Relaxed structures from a DFT study of Cd on Sn's site in free-standing monolayer 1T-SnS2

They can include metastable forms and reference structures, such as a clean host or a free molecule. Learned potentials proposed many of the starting structures, and made any amorphous part.

A slab (CdS72Sn35, charge +2, net moment 2 μB), relaxed in HSE06:
108
Lattice="21.9573 0 0 -10.9787 19.0156 0 0 0 19" pbc="T T F"
S 19.814 1.184 7.524
S 16.215 1.124 7.845
S 0.056 4.337 7.797
S 2.006 1.155 7.871
S 18.197 4.318 7.882
S 5.653 1.114 7.976
S 3.764 4.307 7.978
S -1.851 7.468 8.034
S 12.747 1.053 8.129
S 10.975 4.235 8.143
S 7.371 4.258 8.107
S 14.575 4.268 8.059
S 5.525 7.434 8.128
S 16.441 7.435 8.112
S 1.866 7.464 8.056
S 10.991 16.548 8.122
S 9.169 1.052 8.162
S 9.16 7.394 8.168
S 12.803 7.398 8.164
S 10.986 10.504 8.19
S -3.683 10.613 8.197
S -0.003 10.613 8.164
S 3.679 10.607 8.183
S 7.319 10.556 8.2
S 14.645 10.563 8.221
S 9.128 13.646 8.22
S 1.831 13.746 8.212
S -1.854 13.754 8.236
S 5.522 13.756 8.228
S -3.704 16.895 8.237
S -0.019 16.899 8.213
S 3.664 16.882 8.155
S 7.479 16.881 8.198
S 12.842 13.667 8.259
S -5.53 13.774 8.288
S -7.479 16.932 8.335
Cd 10.834 18.983 8.288
Sn 18.079 0.148 9.039
Sn -1.834 3.196 9.074
Sn 3.878 0.148 9.309
Sn 1.879 3.312 9.28
Sn 16.436 3.216 9.397
Sn -0.006 6.384 9.403
Sn 14.575 0 9.541
Sn 5.543 3.23 9.502
Sn -3.656 6.353 9.465
Sn 3.679 6.394 9.514
Sn 7.384 0.007 9.621
Sn 10.978 0.004 9.64
Sn 9.172 3.181 9.601
Sn 12.803 3.177 9.574
Sn 7.331 6.349 9.6
Sn 10.987 6.329 9.625
Sn 14.644 6.337 9.577
Sn -5.481 9.496 9.637
Sn -1.832 9.531 9.588
Sn 1.829 9.537 9.589
Sn 5.491 9.515 9.63
Sn 1.825 15.845 9.65
Sn 5.493 15.862 9.647
Sn 9.137 9.462 9.653
Sn 12.83 9.457 9.66
Sn 10.98 12.53 9.656
Sn 7.318 12.632 9.683
Sn 14.64 12.625 9.725
Sn -3.664 12.688 9.7
Sn -0.003 12.688 9.666
Sn 3.66 12.694 9.664
Sn 9.233 15.684 9.695
Sn -1.832 15.845 9.687
Sn -5.503 15.854 9.749
Sn 12.713 15.691 9.759
S 0.057 1.887 10.314
S 18.432 2.013 10.648
S 3.593 2.093 10.827
S -1.781 5.134 10.759
S 14.713 2.123 10.943
S 1.801 5.248 10.863
S 16.535 5.217 10.94
S 5.601 18.084 10.868
S 7.287 2.134 11.014
S 5.45 5.264 10.997
S 12.839 5.258 11.045
S -3.625 8.388 11.019
S -0.004 8.399 10.979
S 3.641 8.434 11.037
S -5.565 18.07 11.029
S 10.994 2.124 11.064
S 9.141 5.268 11.062
S 7.295 8.413 11.089
S 10.982 8.411 11.098
S 14.674 8.39 11.087
S 9.131 11.539 11.126
S 12.818 11.531 11.143
S -5.478 11.598 11.146
S -1.824 11.603 11.106
S 1.83 11.613 11.095
S 5.483 11.623 11.119
S 0.008 14.8 11.124
S 3.679 14.826 11.108
S 7.346 14.845 11.123
S -1.833 17.979 11.115
S 1.856 17.979 11.075
S 10.955 14.517 11.183
S -7.361 14.826 11.194
S -3.667 14.812 11.167
S 9.979 17.689 11.42
S -10.025 17.665 11.476

A slab (CdS72Sn35, charge +2), relaxed in HSE06:
108
Lattice="21.9573 0 0 -10.9787 19.0156 0 0 0 19" pbc="T T F"
S 18.47 0.793 7.525
S 19.33 2.616 7.727
S 17.852 4.031 7.855
S 12.857 1.049 8.325
S 9.145 1.082 8.317
S 10.955 4.246 8.322
S 14.601 4.289 8.338
S 12.782 7.426 8.336
S 14.631 10.553 8.343
S -5.487 13.734 8.313
S -1.834 13.733 8.324
S 1.817 13.713 8.312
S 5.449 13.656 8.29
S 9.127 13.661 8.323
S 12.796 13.719 8.34
S 7.263 16.757 8.251
S 10.963 16.821 8.327
S -7.319 16.922 8.312
S -3.658 16.914 8.308
S 0.001 16.916 8.325
S 3.629 16.933 8.313
S 5.47 1.089 8.376
S 1.845 1.165 8.441
S 7.292 4.243 8.372
S 3.633 4.264 8.443
S 1.81 7.403 8.412
S 5.466 7.395 8.392
S 9.125 7.398 8.361
S 16.51 7.371 8.428
S -0.01 10.549 8.368
S 3.641 10.535 8.355
S 7.297 10.536 8.356
S -3.665 10.552 8.382
S 10.957 10.558 8.35
S -0.074 4.281 8.55
S -1.875 7.377 8.482
Sn 12.754 3.204 9.742
Sn 5.472 15.738 9.693
Sn 9.208 15.776 9.735
Sn 7.286 0.003 9.777
Sn 9.118 3.184 9.792
Sn 16.431 3.421 9.847
Sn 7.305 6.344 9.835
Sn 10.94 6.361 9.802
Sn 14.553 6.433 9.799
Sn 1.842 9.528 9.838
Sn 5.489 9.501 9.83
Sn 9.133 9.511 9.819
Sn -5.533 9.607 9.836
Sn 12.769 9.551 9.806
Sn 3.649 12.644 9.78
Sn 7.32 12.644 9.793
Sn -7.338 12.713 9.774
Sn -3.684 12.722 9.786
Sn -0.021 12.69 9.784
Sn 10.977 12.676 9.806
Sn 1.773 15.786 9.758
Sn -9.154 15.868 9.786
Sn -5.519 15.867 9.76
Sn -1.871 15.853 9.767
Sn 7.37 18.782 9.765
Sn -7.342 19.001 9.833
Sn -0.088 19.013 9.771
Sn 1.907 3.139 9.949
Sn 5.491 3.169 9.858
Sn 3.677 6.348 9.883
Sn 0.057 6.418 9.915
Sn -1.821 9.595 9.856
Sn 3.409 18.871 9.887
Sn -3.678 6.62 10.036
Cd -10.798 18.901 9.975
Sn -1.604 3.271 10.24
S 18.281 2.111 10.996
S 14.753 2.083 11.086
S 5.441 18.061 11.095
S 11.021 2.102 11.215
S 12.817 5.273 11.243
S -7.307 14.768 11.221
S -3.672 14.813 11.229
S -0.022 14.8 11.231
S 3.648 14.823 11.198
S 7.295 14.798 11.191
S 9.069 17.943 11.195
S -5.446 17.955 11.237
S -1.843 17.963 11.231
S 7.359 2.106 11.263
S 5.509 5.287 11.315
S 9.167 5.273 11.263
S 16.473 5.357 11.315
S 10.981 8.444 11.263
S -0.021 8.507 11.329
S 3.65 8.474 11.302
S 7.319 8.452 11.283
S 14.626 8.477 11.269
S 5.473 11.634 11.253
S 9.139 11.613 11.263
S 12.808 11.623 11.256
S -5.508 11.67 11.261
S -1.841 11.682 11.271
S 1.814 11.654 11.254
S 10.963 14.766 11.262
S 1.72 17.913 11.315
S 3.724 2.105 11.359
S 1.829 5.311 11.356
S -1.952 5.384 11.409
S -3.688 8.622 11.407
S -8.948 17.823 11.362
S 0.061 2.136 11.475

A slab (CdS72Sn35, charge +1, net moment 1 μB), relaxed in HSE06:
108
Lattice="21.9573 0 0 -10.9787 19.0156 0 0 0 19" pbc="T T F"
S 3.809 0.876 7.588
S 5.735 1.44 7.903
S 9.183 1.103 8.159
S 12.841 1.069 8.248
S -1.85 13.71 8.229
S -3.707 16.882 8.167
S -0.004 16.907 8.206
S 16.52 1.038 8.35
S 14.676 4.22 8.31
S 18.334 4.204 8.328
S 3.584 4.311 8.346
S 11.011 4.259 8.271
S 7.367 4.361 8.259
S -1.821 7.378 8.303
S 1.828 7.415 8.339
S 5.508 7.439 8.327
S 9.173 7.437 8.338
S 12.822 7.396 8.334
S 16.479 7.373 8.315
S -3.666 10.525 8.285
S 14.627 10.532 8.338
S -0.006 10.558 8.284
S 3.658 10.571 8.312
S -5.51 13.641 8.259
S 1.825 13.729 8.264
S 5.489 13.733 8.327
S -7.41 16.675 8.29
S 3.666 16.898 8.285
S 20.136 1.032 8.394
S 0.082 4.203 8.371
S 7.335 10.58 8.354
S 10.974 10.555 8.377
S 12.76 13.64 8.36
S 9.153 13.747 8.412
S 10.953 16.85 8.416
S 7.313 16.885 8.383
Sn 10.999 0.005 9.65
Sn -5.499 15.744 9.649
Sn -1.832 15.836 9.63
Sn -3.579 19.006 9.557
Sn 9.176 3.209 9.674
Sn 12.827 3.169 9.728
Sn 5.522 3.293 9.675
Sn -1.835 9.514 9.742
Sn -3.661 12.645 9.711
Sn -0.009 12.687 9.705
Sn 3.648 12.691 9.749
Sn 1.819 15.849 9.696
Sn 3.655 19.005 9.741
Sn 16.486 3.148 9.786
Sn -1.819 3.151 9.792
Sn 10.999 6.345 9.777
Sn 14.651 6.321 9.774
Sn 18.303 6.325 9.768
Sn -0.017 6.394 9.78
Sn 3.694 6.438 9.784
Sn 7.361 6.392 9.782
Sn 1.823 9.547 9.763
Sn 5.496 9.548 9.782
Sn 9.159 9.512 9.822
Sn 12.811 9.485 9.815
Sn 16.471 9.48 9.77
Sn 14.63 12.621 9.798
Sn 7.3 12.678 9.813
Sn 12.758 15.714 9.807
Sn 5.467 15.84 9.789
Sn -7.391 18.783 9.771
Sn 10.954 12.635 9.859
Sn 9.096 15.836 9.909
Sn 7.304 18.97 9.88
Sn 1.847 3.428 9.991
Cd 10.821 18.918 10.009
S 3.678 2.047 11.011
S 7.309 2.087 11.035
S -5.451 18.02 11.005
S 10.956 2.095 11.125
S -3.663 14.814 11.116
S -0.038 14.812 11.129
S -1.861 17.968 11.067
S 1.776 17.96 11.147
S 14.622 2.1 11.2
S 0.087 2.151 11.198
S -1.802 5.284 11.222
S 5.499 5.289 11.212
S 9.164 5.262 11.205
S 12.817 5.256 11.211
S 16.487 5.266 11.223
S -3.64 8.441 11.209
S 14.66 8.424 11.237
S -0.01 8.49 11.22
S 3.662 8.5 11.239
S -5.462 11.603 11.21
S -1.835 11.641 11.173
S 5.455 11.624 11.239
S 1.803 11.65 11.195
S -7.281 14.754 11.225
S 3.606 14.794 11.198
S -9.128 17.916 11.203
S 5.396 17.946 11.25
S 18.313 2.12 11.268
S 1.855 5.443 11.348
S 10.988 8.426 11.263
S 7.311 8.458 11.254
S 9.126 11.599 11.291
S 12.823 11.586 11.279
S 7.247 14.737 11.288
S 10.977 14.749 11.323
S 8.948 17.843 11.412

A slab (CdS72Sn35, charge +1, net moment 1 μB), relaxed in HSE06:
108
Lattice="21.9573 0 0 -10.9787 19.0156 0 0 0 19" pbc="T T F"
S 2.146 1.258 7.575
S 10.872 16.222 7.76
S 5.742 1.146 7.932
S 3.692 4.317 8.038
Cd -10.523 18.55 8.019
S -7.481 16.911 8.147
S -0.196 4.348 8.157
S 7.367 4.253 8.182
S 5.48 7.399 8.246
S 1.816 7.457 8.214
S 10.959 10.439 8.235
S 9.046 13.549 8.238
S 12.849 13.561 8.168
S -5.514 13.741 8.241
S -3.659 16.89 8.209
S 9.241 1.05 8.252
S 11.015 4.199 8.307
S 18.231 4.292 8.35
S 12.813 7.34 8.299
S 9.146 7.355 8.272
S 16.439 7.411 8.303
S -1.888 7.46 8.288
S 7.275 10.506 8.308
S 14.64 10.516 8.261
S -3.684 10.598 8.288
S -0.013 10.61 8.292
S 3.656 10.589 8.313
S -1.831 13.753 8.293
S 1.836 13.763 8.35
S 0.032 16.908 8.336
S 12.892 1.043 8.397
S 14.662 4.192 8.387
S 5.479 13.74 8.379
S 3.699 16.922 8.43
S 7.323 16.928 8.417
S 16.587 1.048 8.53
S 20.612 1.156 8.8
Sn 3.854 0.148 9.08
Sn 1.774 3.18 9.24
Sn 5.495 3.203 9.511
Sn 3.634 6.338 9.633
Sn 10.949 12.516 9.639
Sn 9.173 15.705 9.597
Sn 12.632 15.658 9.563
Sn -5.534 15.854 9.648
Sn -3.605 19.006 9.617
Sn 9.153 3.158 9.701
Sn 7.301 6.317 9.695
Sn 0.011 6.435 9.656
Sn 9.112 9.437 9.739
Sn 12.805 9.453 9.728
Sn 16.437 9.539 9.741
Sn -1.845 9.572 9.738
Sn 1.826 9.551 9.728
Sn 14.611 12.639 9.702
Sn -3.682 12.713 9.723
Sn -1.836 15.853 9.732
Sn 12.809 3.155 9.827
Sn 10.966 6.306 9.753
Sn 14.621 6.335 9.79
Sn -3.722 6.46 9.778
Sn 5.468 9.477 9.754
Sn 7.299 12.608 9.796
Sn -0.004 12.707 9.768
Sn 3.657 12.684 9.805
Sn 1.843 15.85 9.831
Sn 0.03 19.009 9.786
Sn 16.446 3.185 9.902
Sn -1.961 3.529 9.879
Sn 5.515 15.827 9.877
Sn 3.692 19.002 9.913
Sn 7.36 18.996 10.084
S -0.241 1.801 10.471
S 3.484 1.976 10.743
S -10.065 17.857 10.701
S -5.639 18.067 10.895
S 7.218 2.098 11.044
S 1.779 5.123 10.965
S 5.414 5.19 11.072
S 12.799 11.547 11.147
S 10.96 14.523 11.08
S -7.412 14.859 11.059
S 10.93 2.107 11.225
S 9.1 5.238 11.168
S 12.786 5.275 11.242
S 3.617 8.386 11.16
S 7.279 8.367 11.193
S 10.961 8.404 11.187
S -3.683 8.539 11.217
S 0.011 8.482 11.165
S 14.63 8.451 11.209
S 9.146 11.509 11.188
S 1.812 11.62 11.223
S 5.474 11.567 11.243
S -5.522 11.668 11.177
S -1.858 11.661 11.199
S -3.725 14.844 11.152
S -0.037 14.804 11.231
S 7.397 14.763 11.223
S 9.929 17.553 11.236
S -1.889 17.971 11.17
S 14.626 2.122 11.337
S 16.466 5.352 11.266
S -1.798 5.511 11.275
S 3.655 14.766 11.291
S 1.799 17.956 11.296
S 18.361 2.342 11.368
S 5.432 17.891 11.425

A slab (CdS72Sn35, charge +1, net moment 1 μB), relaxed in HSE06:
108
Lattice="21.9573 0 0 -10.9787 19.0156 0 0 0 19" pbc="T T F"
S 2.096 1.164 7.549
S 19.862 1.164 7.549
S 0 4.309 7.717
S 5.725 1.118 7.778
S 16.232 1.118 7.778
S 3.733 4.286 7.857
S 18.224 4.286 7.858
S -1.849 7.453 7.931
S 1.849 7.453 7.931
S 9.195 1.05 8.02
S 12.762 1.05 8.02
S 10.979 4.23 8.024
S 7.37 4.257 7.972
S 14.587 4.257 7.972
S 5.513 7.421 8.004
S 9.155 7.39 8.042
S 12.802 7.39 8.042
S 16.444 7.421 8.004
S 0 10.604 8.033
S 10.979 10.506 8.058
S -3.678 10.602 8.056
S 3.678 10.602 8.056
S 7.317 10.559 8.076
S 14.64 10.559 8.076
S -1.842 13.742 8.084
S 1.841 13.742 8.084
S 9.135 13.682 8.115
S 12.822 13.681 8.115
S -5.526 13.758 8.118
S 5.525 13.758 8.117
S 10.979 16.686 8.105
S -7.473 16.88 8.132
S -3.675 16.882 8.052
S 0 16.896 8.075
S 3.675 16.882 8.052
S 7.473 16.88 8.132
Cd 0 0.146 8.52
Sn 3.853 0.162 8.985
Sn 18.104 0.162 8.985
Sn -1.809 3.165 9.136
Sn 1.809 3.165 9.136
Sn 5.512 3.215 9.344
Sn 16.445 3.215 9.344
Sn 0 6.34 9.305
Sn 7.371 0.002 9.444
Sn 14.586 0.002 9.444
Sn -3.65 6.344 9.381
Sn 3.65 6.344 9.38
Sn 10.979 0.001 9.509
Sn 9.158 3.173 9.467
Sn 12.799 3.173 9.468
Sn 7.314 6.334 9.47
Sn 10.979 6.325 9.501
Sn 14.643 6.334 9.471
Sn -5.482 9.497 9.5
Sn -1.827 9.513 9.46
Sn 1.827 9.513 9.459
Sn 5.481 9.497 9.499
Sn 9.131 9.459 9.521
Sn 12.826 9.459 9.522
Sn 10.978 12.54 9.522
Sn -3.663 12.684 9.542
Sn 0 12.678 9.527
Sn 3.663 12.684 9.541
Sn -1.832 15.841 9.525
Sn 1.832 15.841 9.524
Sn -5.506 15.864 9.549
Sn 5.505 15.864 9.549
Sn 7.322 12.637 9.564
Sn 14.635 12.636 9.564
Sn 9.246 15.712 9.624
Sn 12.711 15.711 9.624
S 0 1.998 10.423
S 3.603 2.018 10.64
S 18.354 2.018 10.64
S -1.808 5.203 10.717
S 1.808 5.203 10.717
S -5.591 18.071 10.792
S 5.59 18.071 10.791
S 7.275 2.122 10.857
S 10.979 2.119 10.939
S 14.682 2.121 10.857
S 5.45 5.242 10.862
S 16.507 5.242 10.863
S 9.134 5.264 10.931
S 12.823 5.263 10.931
S -3.64 8.416 10.901
S 0 8.399 10.858
S 3.639 8.416 10.901
S 7.292 8.406 10.957
S 10.978 8.414 10.965
S 14.665 8.406 10.957
S 9.133 11.534 10.995
S 12.824 11.534 10.995
S -5.485 11.611 10.991
S -1.829 11.605 10.962
S 1.828 11.605 10.962
S 5.484 11.611 10.991
S -7.35 14.828 11.028
S -3.675 14.814 10.991
S 0 14.794 10.98
S 3.675 14.814 10.99
S 7.349 14.827 11.027
S -1.847 17.971 10.956
S 1.847 17.971 10.956
S 10.979 14.503 11.07
S 9.999 17.635 11.45
S -10.003 17.635 11.451

A slab (CdS72Sn35), relaxed in HSE06:
108
Lattice="21.9573 0 0 -10.9787 19.0156 0 0 0 19" pbc="T T F"
S 2.023 1.142 7.774
S 19.933 1.143 7.773
S 5.682 1.115 7.929
S 16.275 1.115 7.928
S 0 4.304 7.873
S 3.708 4.271 7.999
S 18.25 4.271 7.999
S -1.843 7.451 8.032
S 1.843 7.451 8.032
S 10.979 16.607 8.008
S 9.184 1.049 8.134
S 12.773 1.049 8.133
S 7.354 4.244 8.085
S 10.978 4.219 8.124
S 14.602 4.244 8.085
S 5.504 7.411 8.092
S 9.151 7.378 8.12
S 12.806 7.378 8.12
S 16.453 7.411 8.092
S 7.309 10.55 8.133
S 10.979 10.499 8.111
S -3.67 10.601 8.125
S 0 10.61 8.111
S 3.67 10.601 8.125
S 14.648 10.55 8.134
S 9.12 13.674 8.152
S 12.837 13.674 8.153
S -5.509 13.756 8.171
S -1.837 13.753 8.162
S 1.837 13.753 8.161
S 5.509 13.756 8.171
S -7.438 16.891 8.188
S -3.675 16.895 8.152
S 0 16.905 8.175
S 3.675 16.895 8.151
S 7.439 16.891 8.188
Cd -0.001 0.021 8.906
Sn 3.802 0.148 9.157
Sn 18.155 0.149 9.156
Sn -1.792 3.16 9.325
Sn 1.791 3.16 9.325
Sn 0 6.343 9.427
Sn 5.494 3.209 9.48
Sn 16.463 3.209 9.48
Sn -3.647 6.348 9.487
Sn 3.647 6.348 9.487
Sn -1.829 9.52 9.54
Sn 1.829 9.52 9.54
Sn 7.347 0.003 9.561
Sn 10.979 0.002 9.615
Sn 14.61 0.003 9.56
Sn 9.152 3.17 9.574
Sn 12.805 3.171 9.574
Sn 7.31 6.334 9.56
Sn 10.979 6.326 9.582
Sn 14.647 6.335 9.56
Sn -5.486 9.505 9.568
Sn 5.486 9.505 9.567
Sn 9.132 9.468 9.58
Sn 12.825 9.468 9.58
Sn 10.979 12.566 9.552
Sn -3.672 12.691 9.606
Sn 0 12.686 9.603
Sn 3.671 12.691 9.605
Sn 7.337 12.654 9.613
Sn 14.621 12.655 9.614
Sn -1.84 15.847 9.616
Sn 1.84 15.847 9.616
Sn -5.533 15.86 9.62
Sn 5.533 15.86 9.619
Sn 9.284 15.766 9.651
Sn 12.673 15.766 9.651
S 0 2.112 10.682
S 3.622 2.038 10.808
S 18.335 2.038 10.807
S -1.82 5.252 10.856
S 1.82 5.252 10.856
S -5.601 18.052 10.913
S 5.601 18.052 10.912
S 7.283 2.123 10.979
S 10.979 2.121 11.044
S 14.674 2.123 10.978
S 5.458 5.26 10.972
S 9.137 5.27 11.023
S 12.82 5.27 11.023
S 16.499 5.26 10.972
S -3.649 8.439 10.984
S 0 8.426 10.951
S 3.648 8.439 10.984
S 7.297 8.413 11.027
S 10.978 8.418 11.029
S 14.66 8.413 11.027
S 9.139 11.53 11.042
S 12.818 11.53 11.042
S -5.494 11.616 11.047
S -1.833 11.617 11.033
S 1.833 11.617 11.033
S 5.493 11.616 11.046
S 10.979 14.496 11.096
S -7.366 14.815 11.061
S -3.683 14.812 11.064
S 0 14.797 11.064
S 3.683 14.812 11.063
S 7.366 14.815 11.061
S -1.85 17.97 11.059
S 1.85 17.97 11.058
S -9.931 17.697 11.227
S 9.931 17.698 11.226

A slab (CdS72Sn35, charge -1, net moment 1 μB), relaxed in HSE06:
108
Lattice="21.9573 0 0 -10.9787 19.0156 0 0 0 19" pbc="T T F"
S 3.714 0.907 7.689
S 5.673 1.418 7.932
S 9.158 1.076 8.138
S 16.477 1.05 8.249
S 12.818 1.073 8.194
S 11.011 4.263 8.238
S 7.331 4.354 8.248
S -1.851 13.709 8.216
S 1.821 13.717 8.215
S 5.486 13.721 8.247
S -3.69 16.883 8.175
S -0.023 16.909 8.171
S 3.661 16.9 8.2
S 7.313 16.881 8.245
S 20.092 1.082 8.267
S 0.082 4.235 8.316
S 14.654 4.236 8.26
S 18.328 4.243 8.273
S 3.609 4.313 8.343
S -1.82 7.388 8.263
S 1.832 7.421 8.305
S 5.503 7.42 8.302
S 9.167 7.429 8.309
S 12.818 7.39 8.307
S 16.474 7.389 8.288
S -3.676 10.54 8.268
S 10.976 10.548 8.344
S 14.641 10.536 8.329
S 0.004 10.569 8.251
S 3.649 10.574 8.266
S 7.342 10.564 8.303
S -5.501 13.642 8.268
S 12.794 13.63 8.35
S 9.156 13.695 8.331
S -7.384 16.705 8.314
S 10.999 16.786 8.327
Sn 10.997 0.006 9.614
Sn -1.831 15.836 9.621
Sn 1.828 15.853 9.641
Sn -3.59 18.999 9.571
Sn -1.801 3.119 9.706
Sn 9.165 3.2 9.656
Sn 12.826 3.167 9.683
Sn 16.495 3.151 9.714
Sn 5.511 3.284 9.698
Sn 10.995 6.339 9.748
Sn 14.653 6.32 9.741
Sn 18.306 6.319 9.728
Sn -0.021 6.381 9.736
Sn -1.833 9.513 9.715
Sn 1.824 9.545 9.727
Sn 5.496 9.546 9.741
Sn -3.661 12.647 9.709
Sn -0.004 12.688 9.677
Sn 3.657 12.697 9.69
Sn 7.311 12.681 9.739
Sn -5.504 15.748 9.682
Sn 5.492 15.853 9.682
Sn 3.665 19.011 9.658
Sn 7.343 19 9.714
Sn 3.686 6.429 9.766
Sn 7.354 6.386 9.761
Sn 9.159 9.512 9.785
Sn 12.813 9.485 9.795
Sn 16.472 9.48 9.755
Sn 10.962 12.643 9.814
Sn 14.627 12.628 9.799
Sn 12.743 15.747 9.784
Sn 9.138 15.852 9.76
Sn -7.408 18.782 9.874
Cd 10.806 18.903 9.904
Sn 1.836 3.4 9.982
S 7.304 2.081 11.047
S 3.711 2.061 11.074
S 10.978 2.087 11.096
S 14.62 2.096 11.136
S -3.631 14.796 11.127
S -0.026 14.809 11.1
S 3.639 14.802 11.123
S -5.424 18.023 11.052
S -1.838 17.967 11.059
S 1.797 17.973 11.089
S 5.428 17.959 11.126
S 18.309 2.111 11.182
S 0.072 2.165 11.163
S -1.812 5.277 11.163
S 5.504 5.306 11.21
S 9.163 5.276 11.185
S 12.815 5.251 11.176
S 16.48 5.27 11.182
S -3.647 8.432 11.182
S 10.975 8.417 11.235
S 14.664 8.412 11.219
S 0.002 8.483 11.184
S 3.653 8.508 11.21
S 7.321 8.457 11.223
S -5.46 11.592 11.205
S -1.824 11.646 11.155
S 5.463 11.645 11.182
S 9.122 11.597 11.242
S 1.818 11.657 11.154
S -7.3 14.733 11.228
S 7.265 14.756 11.173
S 1.852 5.46 11.311
S 12.812 11.58 11.265
S 10.954 14.734 11.272
S 8.926 17.842 11.289
S -9.132 17.882 11.251

A slab (CdS72Sn35, charge +2), relaxed in rev-vdW-DF2:
108
Lattice="22.0974 0 0 -11.0487 19.1369 0 0 0 19" pbc="T T F"
S 2.155 1.246 7.558
S 10.95 16.302 7.798
S 5.779 1.144 7.977
S 3.752 4.363 8.032
Cd -10.594 18.653 7.985
S 7.43 4.284 8.222
S -0.2 4.391 8.185
S -7.552 17.004 8.211
S 9.309 1.052 8.309
S 9.218 7.404 8.336
S 1.83 7.521 8.272
S 5.525 7.453 8.298
S 11.044 10.505 8.321
S 9.111 13.61 8.27
S 12.939 13.651 8.271
S -3.686 16.989 8.301
S 12.982 1.05 8.424
S 11.095 4.233 8.355
S 14.764 4.239 8.422
S 18.385 4.318 8.418
S 12.909 7.397 8.384
S -1.905 7.514 8.388
S 16.554 7.466 8.409
S 7.33 10.561 8.366
S 14.741 10.593 8.384
S -3.708 10.673 8.416
S -0.02 10.685 8.396
S 3.684 10.661 8.384
S -5.552 13.829 8.366
S -1.846 13.841 8.409
S 5.521 13.822 8.411
S 1.85 13.852 8.434
S 0.037 17.015 8.416
S 7.389 17.083 8.385
S 16.703 1.068 8.463
S 3.737 17.029 8.464
S 20.627 1.089 8.68
Sn 3.871 0.14 9.148
Sn 1.818 3.227 9.204
Sn 5.542 3.225 9.565
Sn 9.21 15.768 9.627
Sn 3.665 6.386 9.706
Sn 12.702 15.782 9.662
Sn -3.62 19.131 9.716
Sn 9.219 3.18 9.782
Sn 7.357 6.357 9.782
Sn 0.025 6.49 9.753
Sn 9.181 9.493 9.846
Sn 1.845 9.62 9.843
Sn 11.027 12.596 9.755
Sn -5.568 15.961 9.792
Sn 11.096 -0.002 9.879
Sn 18.502 0.001 9.94
Sn 12.896 3.177 9.891
Sn 16.555 3.199 9.933
Sn 11.045 6.347 9.854
Sn 14.722 6.374 9.906
Sn -3.741 6.515 9.916
Sn 5.507 9.533 9.853
Sn 12.893 9.514 9.867
Sn -1.852 9.643 9.892
Sn 16.544 9.61 9.903
Sn 7.345 12.668 9.869
Sn 14.701 12.731 9.861
Sn -3.704 12.802 9.891
Sn -0.001 12.794 9.911
Sn 3.687 12.767 9.906
Sn 5.554 15.92 9.921
Sn -1.844 15.959 9.869
Sn 1.859 15.953 9.938
Sn 3.743 19.133 9.945
Sn -1.957 3.581 9.999
S -0.384 1.699 10.397
S 3.419 1.983 10.808
S -10.327 18.084 10.793
S 1.79 5.115 11.043
S -5.694 18.213 11.026
S 7.25 2.119 11.159
S 5.44 5.208 11.175
S 11.005 14.662 11.201
S -7.495 15.007 11.231
S 11.017 2.121 11.341
S 9.164 5.265 11.293
S 3.645 8.427 11.293
S 7.329 8.416 11.326
S 0.027 8.524 11.323
S 11.032 8.452 11.34
S 9.203 11.598 11.32
S 12.863 11.635 11.323
S 7.444 14.869 11.3
S -3.75 14.959 11.338
S 9.785 17.721 11.282
S -1.882 18.104 11.315
S 14.754 2.12 11.413
S 18.489 2.167 11.391
S 12.884 5.289 11.372
S 16.601 5.329 11.403
S -1.799 5.539 11.442
S 14.729 8.488 11.385
S -3.701 8.59 11.405
S 5.516 11.649 11.371
S -1.859 11.743 11.391
S 1.844 11.703 11.38
S -5.564 11.758 11.379
S -0.019 14.915 11.397
S 3.713 14.891 11.415
S 1.88 18.085 11.413
S 5.673 18.066 11.434
